Relaxed structures: Cmcm ZrTe5(010) on F-43m GaAs(111)A

2 cells of ZrTe5(010) on 8 of GaAs(111)A, with [100] along [10-1]; the film is strained by +1.1% and −0.5% in the plane and −0.3% along its normal. The learned potential PET-MAD placed the film on the substrate, for up to three pairs of terminations. DFT then relaxed up to 6 Å on each side of the interface, with the rest of the substrate held and the rest of the film rigid, and the same atoms of each slab alone.

The interface (56 As, 56 Ga, 40 Te and 8 Zr atoms), relaxed in r2SCAN+rVV10:
160
Lattice="7.9899 0 0 0 13.8389 0 0 0 50.4" pbc="T T F"
As 5.997 5.704 7.35
As 2.002 12.624 7.35
As 4.051 2.331 7.352
As 7.944 2.33 7.354
As 3.949 9.249 7.354
As 0.056 9.25 7.352
Ga 3.59 0.231 8.448
Ga 2.004 2.982 8.448
Ga 5.997 3.459 8.43
Ga 7.585 7.151 8.448
Ga 5.999 9.901 8.448
Ga 2.002 10.379 8.43
Ga 0.418 0.232 8.451
Ga 4.413 7.151 8.451
As 2 3.481 10.858
As 5.994 3.458 10.883
As 0.018 6.909 10.861
As 3.98 6.908 10.861
As 1.999 10.378 10.883
As 5.995 10.4 10.858
As 4.013 13.829 10.861
As 7.974 13.827 10.861
Ga 1.998 1.155 11.685
Ga 5.993 1.17 11.681
Ga 4.011 4.605 11.682
Ga 7.975 4.605 11.681
Ga 1.998 8.089 11.681
Ga 5.993 8.075 11.685
Ga 0.016 11.524 11.682
Ga 3.98 11.525 11.681
As 1.998 1.153 14.139
As 5.992 1.153 14.139
As 0 4.613 14.139
As 3.995 4.613 14.139
As 1.998 8.073 14.139
As 5.992 8.073 14.139
As 0 11.532 14.139
As 3.995 11.532 14.139
Ga 0 2.307 14.955
Ga 3.995 2.307 14.955
Ga 1.998 5.766 14.955
Ga 5.992 5.766 14.955
Ga 0 9.226 14.955
Ga 3.995 9.226 14.955
Ga 1.998 12.686 14.955
Ga 5.992 12.686 14.955
As 0 2.307 17.401
As 3.995 2.307 17.401
As 1.998 5.766 17.401
As 5.992 5.766 17.401
As 0 9.226 17.401
As 3.995 9.226 17.401
As 1.998 12.686 17.401
As 5.992 12.686 17.401
Ga 0 0 18.216
Ga 3.995 0 18.216
Ga 1.998 3.46 18.216
Ga 5.992 3.46 18.216
Ga 0 6.919 18.216
Ga 3.995 6.919 18.216
Ga 1.998 10.379 18.216
Ga 5.992 10.379 18.216
As 0 0 20.663
As 3.995 0 20.663
As 1.998 3.46 20.663
As 5.992 3.46 20.663
As 0 6.919 20.663
As 3.995 6.919 20.663
As 1.998 10.379 20.663
As 5.992 10.379 20.663
Ga 1.998 1.153 21.478
Ga 5.992 1.153 21.478
Ga 0 4.613 21.478
Ga 3.995 4.613 21.478
Ga 1.998 8.073 21.478
Ga 5.992 8.073 21.478
Ga 0 11.532 21.478
Ga 3.995 11.532 21.478
As 1.998 1.153 23.925
As 5.992 1.153 23.925
As 0 4.613 23.925
As 3.995 4.613 23.925
As 1.998 8.073 23.925
As 5.992 8.073 23.925
As 0 11.532 23.925
As 3.995 11.532 23.925
Ga 0.001 2.294 24.587
Ga 3.982 9.228 24.747
Ga 7.976 9.231 24.745
Ga 2.012 12.69 24.692
Ga 6 12.691 24.685
Ga 2.004 5.756 24.79
Ga 5.983 5.76 24.794
Ga 3.983 2.327 24.877
As 7.946 2.249 26.949
As 2.149 12.698 27.111
As 6.065 12.732 27.102
As 3.882 9.187 27.203
As 7.851 9.308 27.245
As 2.036 5.73 27.315
As 5.967 5.678 27.318
As 3.914 2.423 27.428
Ga 7.981 6.944 27.658
Ga 0.136 13.831 27.794
Ga 4.127 0.049 28.004
Ga 1.902 10.45 27.962
Ga 5.777 10.501 27.962
Ga 6.139 3.324 28.227
Ga 1.67 3.426 28.223
Ga 4.042 6.934 28.223
As 7.895 3.147 30.135
Te 0.725 0.469 30.319
Te 4.85 0.387 30.515
As 3.359 7.575 30.483
Te 5.183 10.676 30.51
Te 1.184 10.917 30.493
Te 3.039 5.243 31.719
Te 7.121 5.79 31.743
Zr 6.984 12.495 31.892
Zr 3.135 12.426 31.981
Te 5.158 8.049 32.469
Te 5.124 2.995 32.643
Te 1.012 8.175 32.623
Te 1.151 2.886 32.787
Te 6.951 1.078 33.732
Te 3.198 9.887 33.661
Te 3.048 0.988 33.844
Te 7.187 10.054 33.824
Zr 5.05 5.541 34.051
Zr 1.051 5.584 34.056
Te 5.146 12.445 34.232
Te 1.142 12.562 34.156
Te 3.053 4.22 35.729
Te 7.048 4.22 35.729
Te 3.045 6.972 35.72
Te 7.04 6.972 35.72
Te 3.052 0.051 37.815
Te 7.047 0.051 37.815
Te 3.049 11.139 37.812
Te 7.044 11.139 37.812
Te 1.047 5.61 39.182
Te 5.042 5.61 39.182
Zr 1.055 12.514 39.515
Zr 5.05 12.514 39.515
Te 3.048 3.025 39.847
Te 7.043 3.025 39.847
Te 3.046 8.158 39.851
Te 7.041 8.158 39.851
Te 1.046 1.258 41.028
Te 5.041 1.258 41.028
Te 1.048 9.925 41.028
Te 5.042 9.925 41.028
Zr 3.043 5.594 41.4
Zr 7.038 5.594 41.4
Te 3.049 12.531 41.74
Te 7.044 12.531 41.74
Te 1.048 4.21 43.101
Te 5.043 4.21 43.101
Te 1.044 6.966 43.105
Te 5.039 6.966 43.105

The strained slab of Cmcm ZrTe5(010) alone (40 Te and 8 Zr atoms), relaxed in r2SCAN+rVV10:
48
Lattice="7.9899 0 0 0 13.8389 0 0 0 25.92" pbc="T T F"
Te 0.893 0.041 6.611
Te 4.888 0.041 6.611
Te 0.893 11.136 6.618
Te 4.888 11.136 6.618
Te 2.894 5.59 7.992
Te 6.889 5.59 7.992
Zr 2.89 12.512 8.315
Zr 6.885 12.512 8.315
Te 0.896 3.032 8.68
Te 4.891 3.032 8.68
Te 0.894 8.159 8.69
Te 4.89 8.159 8.69
Te 2.892 1.244 9.848
Te 6.886 1.244 9.848
Te 2.891 9.95 9.86
Te 6.886 9.949 9.86
Zr 0.897 5.592 10.218
Zr 4.892 5.592 10.218
Te 0.893 12.508 10.536
Te 4.888 12.508 10.536
Te 2.9 4.216 11.921
Te 6.895 4.216 11.921
Te 2.892 6.968 11.912
Te 6.887 6.968 11.912
Te 2.9 0.047 14.006
Te 6.894 0.047 14.006
Te 2.896 11.135 14.004
Te 6.891 11.135 14.004
Te 0.895 5.606 15.373
Te 4.889 5.606 15.373
Zr 0.902 12.51 15.706
Zr 4.897 12.51 15.706
Te 2.895 3.022 16.039
Te 6.89 3.022 16.039
Te 2.893 8.154 16.042
Te 6.888 8.154 16.042
Te 0.893 1.255 17.22
Te 4.888 1.255 17.22
Te 0.895 9.922 17.219
Te 4.89 9.922 17.219
Zr 2.891 5.59 17.591
Zr 6.886 5.59 17.591
Te 2.896 12.527 17.931
Te 6.891 12.527 17.931
Te 0.895 4.206 19.292
Te 4.89 4.206 19.292
Te 0.891 6.962 19.297
Te 4.886 6.962 19.297

The interface (56 As, 56 Ga, 40 Te and 8 Zr atoms), relaxed in r2SCAN+rVV10:
160
Lattice="7.9899 0 0 0 13.8389 0 0 0 50.4" pbc="T T F"
Ga 0 0.002 6.892
Ga 3.995 6.921 6.892
As 4 2.304 7.759
As 0.005 9.223 7.759
As 0.001 2.205 8.183
As 2.091 5.816 8.18
As 5.91 5.815 8.174
As 3.996 9.124 8.183
As 1.915 12.734 8.174
As 6.086 12.735 8.18
Ga 3.998 0.146 8.841
Ga 2.131 3.382 8.835
Ga 5.864 3.388 8.84
Ga 0.003 7.066 8.841
Ga 1.869 10.307 8.84
Ga 6.126 10.302 8.835
Ga 0.01 0 9.402
Ga 4.005 6.919 9.402
As 1.994 3.462 11.364
As 5.997 3.462 11.368
As 0.002 6.913 11.368
As 2.002 10.381 11.368
As 5.989 10.381 11.364
As 3.997 13.833 11.368
As 0.001 0.001 11.703
As 3.996 6.92 11.703
Ga 1.998 1.153 12.257
Ga 5.992 1.153 12.257
Ga 0 4.613 12.257
Ga 3.995 4.613 12.257
Ga 1.998 8.073 12.257
Ga 5.992 8.073 12.257
Ga 0 11.532 12.257
Ga 3.995 11.532 12.257
As 1.998 1.153 14.703
As 5.992 1.153 14.703
As 0 4.613 14.703
As 3.995 4.613 14.703
As 1.998 8.073 14.703
As 5.992 8.073 14.703
As 0 11.532 14.703
As 3.995 11.532 14.703
Ga 0 2.307 15.519
Ga 3.995 2.307 15.519
Ga 1.998 5.766 15.519
Ga 5.992 5.766 15.519
Ga 0 9.226 15.519
Ga 3.995 9.226 15.519
Ga 1.998 12.686 15.519
Ga 5.992 12.686 15.519
As 0 2.307 17.965
As 3.995 2.307 17.965
As 1.998 5.766 17.965
As 5.992 5.766 17.965
As 0 9.226 17.965
As 3.995 9.226 17.965
As 1.998 12.686 17.965
As 5.992 12.686 17.965
Ga 0 0 18.78
Ga 3.995 0 18.78
Ga 1.998 3.46 18.78
Ga 5.992 3.46 18.78
Ga 0 6.919 18.78
Ga 3.995 6.919 18.78
Ga 1.998 10.379 18.78
Ga 5.992 10.379 18.78
As 0 0 21.227
As 3.995 0 21.227
As 1.998 3.46 21.227
As 5.992 3.46 21.227
As 0 6.919 21.227
As 3.995 6.919 21.227
As 1.998 10.379 21.227
As 5.992 10.379 21.227
Ga 1.998 1.153 22.042
Ga 5.992 1.153 22.042
Ga 0 4.613 22.042
Ga 3.995 4.613 22.042
Ga 1.998 8.073 22.042
Ga 5.992 8.073 22.042
Ga 0 11.532 22.042
Ga 3.995 11.532 22.042
As 1.987 1.161 24.482
As 6.003 1.161 24.482
As 0 4.621 24.497
As 3.995 4.625 24.478
As 2.012 8.079 24.48
As 5.98 8.079 24.48
As 0 11.556 24.484
As 3.995 11.551 24.498
Ga 3.995 2.312 25.274
Ga 2.007 5.776 25.338
Ga 5.984 5.775 25.338
Ga 0.001 9.234 25.256
Ga 0 2.31 25.36
Ga 3.997 9.241 25.353
Ga 1.992 12.706 25.357
Ga 5.998 12.706 25.357
As 0.002 9.229 27.732
As 3.995 2.304 27.78
As 2.265 5.911 27.82
As 5.725 5.911 27.819
As 3.997 8.98 27.806
As 1.73 12.864 27.825
As 6.261 12.864 27.825
As 0 2.042 27.854
Ga 1.855 3.556 27.905
Ga 6.135 3.556 27.906
Ga 0 6.748 27.913
Ga 3.995 13.658 27.906
Ga 2.132 10.49 28.018
Ga 5.862 10.49 28.019
Te 2.013 10.5 31
Te 6.007 10.499 30.999
Te 2.018 7.747 31.083
Te 6.006 7.746 31.084
Te 0.015 2.265 32.266
Te 4.011 2.263 32.265
Zr 0.016 9.149 32.732
Zr 4.011 9.148 32.737
Te 2.009 4.816 33.014
Te 6.006 4.817 33.014
Te 2.017 13.534 32.959
Te 6.014 13.534 32.958
Te 0.021 6.587 34.243
Te 4.015 6.587 34.245
Te 0.013 11.76 34.177
Te 4.008 11.764 34.176
Zr 2.012 2.24 34.513
Zr 6.008 2.24 34.513
Te 2.013 9.189 34.936
Te 6.009 9.189 34.936
Te 0.02 0.862 36.219
Te 4.015 0.862 36.219
Te 0.012 3.614 36.211
Te 4.007 3.614 36.211
Te 0.016 7.782 38.303
Te 4.011 7.782 38.303
Te 0.02 10.532 38.305
Te 4.014 10.532 38.305
Te 2.009 2.252 39.672
Te 6.004 2.252 39.672
Zr 2.017 9.156 40.005
Zr 6.012 9.156 40.005
Te 0.013 4.8 40.341
Te 4.008 4.8 40.341
Te 0.015 13.507 40.338
Te 4.01 13.507 40.338
Te 2.01 6.568 41.518
Te 6.005 6.568 41.518
Te 2.008 11.74 41.519
Te 6.003 11.74 41.519
Zr 0.011 2.236 41.89
Zr 4.006 2.236 41.89
Te 0.016 9.173 42.23
Te 4.011 9.173 42.23
Te 2.01 0.852 43.591
Te 6.005 0.852 43.591
Te 2.006 3.608 43.596
Te 6.001 3.608 43.596
